Relaxed crystal structures

Li2MnSn (F-43m), relaxed in r2SCAN:
{"group": "F-43m", "cell": {"a": 6.55}, "sites": [["Sn", "4a", 0, 0, 0], ["Mn", "4c", 0.25, 0.25, 0.25], ["Li", "4b", 0.5, 0.5, 0.5], ["Li", "4d", 0.75, 0.75, 0.75]]}

MgMn3Sn2 (P4mm), relaxed in r2SCAN:
{"group": "P4mm", "cell": {"a": 4.225, "c": 6.778}, "sites": [["Mn", "2c", 0.5, 0, 0], ["Mn", "1a", 0, 0, 0.2939], ["Sn", "1b", 0.5, 0.5, 0.2712], ["Sn", "1a", 0, 0, 0.7208], ["Mg", "1b", 0.5, 0.5, 0.6875]]}

Os2MnSn (Fm-3m), relaxed in r2SCAN:
{"group": "Fm-3m", "cell": {"a": 6.229}, "sites": [["Mn", "4a", 0, 0, 0], ["Sn", "4b", 0.5, 0.5, 0.5], ["Os", "8c", 0.25, 0.25, 0.25]]}

Tc2MnSn (Fm-3m), relaxed in r2SCAN:
{"group": "Fm-3m", "cell": {"a": 6.271}, "sites": [["Mn", "4a", 0, 0, 0], ["Sn", "4b", 0.5, 0.5, 0.5], ["Tc", "8c", 0.25, 0.25, 0.25]]}

LiMn5Sn2 (P4/mmm), relaxed in r2SCAN:
{"group": "P4/mmm", "cell": {"a": 4.085, "c": 8.119}, "sites": [["Sn", "1a", 0, 0, 0], ["Li", "1c", 0.5, 0.5, 0], ["Mn", "4i", 0, 0.5, 0.2507], ["Sn", "1b", 0, 0, 0.5], ["Mn", "1d", 0.5, 0.5, 0.5]]}

Mn5PdSn2 (P4/mmm), relaxed in r2SCAN:
{"group": "P4/mmm", "cell": {"a": 4.047, "c": 8.182}, "sites": [["Sn", "1a", 0, 0, 0], ["Pd", "1c", 0.5, 0.5, 0], ["Mn", "4i", 0, 0.5, 0.2471], ["Sn", "1b", 0, 0, 0.5], ["Mn", "1d", 0.5, 0.5, 0.5]]}

Mn5PtSn2 (P4/mmm), relaxed in r2SCAN:
{"group": "P4/mmm", "cell": {"a": 4.051, "c": 8.133}, "sites": [["Sn", "1a", 0, 0, 0], ["Pt", "1c", 0.5, 0.5, 0], ["Mn", "4i", 0, 0.5, 0.2458], ["Sn", "1b", 0, 0, 0.5], ["Mn", "1d", 0.5, 0.5, 0.5]]}

Mn5AuSn2 (P4/mmm), relaxed in r2SCAN:
{"group": "P4/mmm", "cell": {"a": 4.131, "c": 8.104}, "sites": [["Sn", "1a", 0, 0, 0], ["Au", "1c", 0.5, 0.5, 0], ["Mn", "4i", 0, 0.5, 0.2501], ["Sn", "1b", 0, 0, 0.5], ["Mn", "1d", 0.5, 0.5, 0.5]]}

Mn5IrSn2 (P4/mmm), relaxed in r2SCAN:
{"group": "P4/mmm", "cell": {"a": 4.002, "c": 8.168}, "sites": [["Sn", "1a", 0, 0, 0], ["Ir", "1c", 0.5, 0.5, 0], ["Mn", "4i", 0, 0.5, 0.2434], ["Sn", "1b", 0, 0, 0.5], ["Mn", "1d", 0.5, 0.5, 0.5]]}

Mn5PtSn2 (P4/mmm), relaxed in PBE:
{"group": "P4/mmm", "cell": {"a": 3.906, "c": 7.907}, "sites": [["Sn", "1a", 0, 0, 0], ["Pt", "1c", 0.5, 0.5, 0], ["Mn", "4i", 0, 0.5, 0.258], ["Sn", "1b", 0, 0, 0.5], ["Mn", "1d", 0.5, 0.5, 0.5]]}

Mn5PtSn2 (P-4m2), relaxed in r2SCAN:
{"group": "P-4m2", "cell": {"a": 4.029, "c": 8.028}, "sites": [["Pt", "1a", 0, 0, 0], ["Mn", "1b", 0.5, 0.5, 0], ["Mn", "1c", 0.5, 0.5, 0.5], ["Mn", "1d", 0, 0, 0.5], ["Sn", "2g", 0, 0.5, 0.2581], ["Mn", "2g", 0, 0.5, 0.7611]]}

Mn5PtSn2 (Amm2), relaxed in r2SCAN:
{"group": "Amm2", "cell": {"a": 4.585, "b": 5.816, "c": 9.927}, "sites": [["Sn", "2a", 0, 0, 0.3333], ["Pt", "2a", 0, 0, 0.8364], ["Mn", "4d", 0, 0.2658, 0.5818], ["Sn", "2b", 0.5, 0, 0.6613], ["Mn", "2b", 0.5, 0, 0.1669], ["Mn", "4e", 0.5, 0.2617, 0.4163]]}
